Relaxed structures: AlAs0.875Sb0.125/In0.1875Al0.75Ga0.0625As0.9375Sb0.0625 on GaAs(001)

Each layer is strained to the substrate's lattice, and an alloy is one quasirandom cell.

Bulk In0.1875Al0.75Ga0.0625As0.9375Sb0.0625, strained in its (001) plane (12 Al, 15 As, 1 Ga, 3 In and 1 Sb atoms), relaxed in r2SCAN+rVV10:
32
Lattice="7.9917 0 0 0 7.9917 0 0 0 11.7782" pbc="T T T"
In 0.094 0 0.647
Al 3.907 -0.001 0.646
Al 3.988 3.996 0.747
In 7.987 3.997 0.745
As 2.111 0 2.273
Sb 5.907 -0.001 2.261
As 2.09 3.996 2.294
As 5.893 3.996 2.296
Al 2.043 1.987 3.703
Al 2.044 6.005 3.704
Al 5.96 2.078 3.794
Al 5.961 5.913 3.794
As 0.024 1.917 5.101
As 0.024 6.075 5.103
As 3.977 2.01 5.221
As 3.979 5.981 5.224
Al 0.001 0.002 6.628
Al 3.994 0.001 6.632
Al 3.984 3.993 6.644
In 0.018 3.995 6.659
As 2.009 7.991 8.072
As 5.979 7.989 8.071
As 2.117 3.996 8.16
As 5.884 4.001 8.155
Al 2.04 1.994 9.517
Ga 5.938 1.983 9.539
Al 2.042 5.997 9.522
Al 5.939 6.011 9.544
As 0.008 2.026 10.838
As 0.007 5.966 10.835
As 3.969 2.009 11.039
As 3.975 5.981 11.04

A superlattice of the two layers (42 Al, 43 As, 1 Ga, 5 In and 5 Sb atoms), relaxed in r2SCAN:
96
Lattice="7.9917 0 0 0 7.9917 0 0 0 35.0716" pbc="T T T"
Al 0.136 3.998 0.686
Al 3.868 3.998 0.719
Al 0.014 7.989 0.739
Al 3.991 7.987 0.776
Sb 6.004 4.001 2.179
As 1.995 7.986 2.198
As 6.005 7.985 2.181
As 1.994 4 2.25
Al 2.007 1.981 3.634
Al 5.989 1.902 3.695
Al 1.997 6.009 3.654
Al 6 6.088 3.717
As 0.017 1.979 5.055
As 3.983 1.979 5.098
As 0.018 6.009 5.106
As 3.983 6.01 5.107
Al 0.013 0.025 6.499
Al 3.985 0.001 6.538
Al 0.001 3.968 6.477
Al 3.998 3.992 6.515
As 1.977 0.023 7.922
As 6.017 0.022 7.923
As 1.978 3.971 7.924
As 6.017 3.97 7.924
Al 1.898 6.008 9.288
Al 6.102 5.995 9.303
Al 1.984 1.98 9.377
Al 6.007 1.993 9.391
As 0.01 1.974 10.83
As 3.984 1.959 10.789
As 0.014 6.022 10.831
Sb 3.991 6.015 10.804
Al 0.076 3.995 12.208
Al 0.001 0.008 12.318
Al 3.902 3.882 12.254
Al 3.994 0.096 12.369
As 1.987 3.976 13.723
As 1.996 0.02 13.773
As 5.991 0.026 13.783
Sb 5.987 3.982 13.774
Al 2 2.023 15.191
Al 2.027 5.97 15.151
Al 5.973 1.909 15.329
Al 5.946 6.093 15.286
As 0.033 5.983 16.537
As 0.035 2.008 16.597
As 3.94 2.019 16.719
As 3.94 5.978 16.711
Al 3.868 0.001 18.099
Al 3.978 3.999 18.212
In 7.987 4.013 18.23
In 0.133 7.973 18.166
Sb 5.889 7.988 19.702
As 2.093 4.002 19.772
As 5.883 4.001 19.762
As 2.135 7.989 19.785
Al 2.046 1.997 21.181
Al 5.954 2.072 21.246
Al 2.05 5.998 21.191
Al 5.951 5.921 21.255
As 0.017 1.919 22.559
As 0.017 6.077 22.563
As 3.983 2.013 22.689
As 3.984 5.981 22.7
Al 0 0.004 24.085
Al 3.994 0.004 24.096
In 0.017 3.996 24.118
Al 3.988 3.993 24.11
As 2.008 0.001 25.529
As 5.98 7.99 25.527
As 2.118 3.996 25.622
As 5.885 4.003 25.614
Al 2.044 1.992 26.976
Ga 5.939 1.985 26.988
Al 2.047 6.001 26.98
Al 5.939 6.013 26.996
As 0.006 2.029 28.284
As 0.005 5.965 28.279
As 3.977 2.004 28.495
As 3.982 5.989 28.497
In 0.073 0 29.861
Al 3.925 0.001 29.892
Al 3.992 3.996 29.968
In 7.986 3.998 29.968
As 2.092 0.002 31.47
Sb 5.923 0 31.528
As 2.094 3.995 31.504
As 5.893 3.995 31.518
Al 2.032 1.978 32.897
Al 2.032 6.014 32.893
Al 5.976 2.1 33.039
Al 5.974 5.892 33.037
As 0.053 1.996 34.357
As 3.954 1.991 34.414
As 0.053 5.996 34.352
As 3.953 5.999 34.408
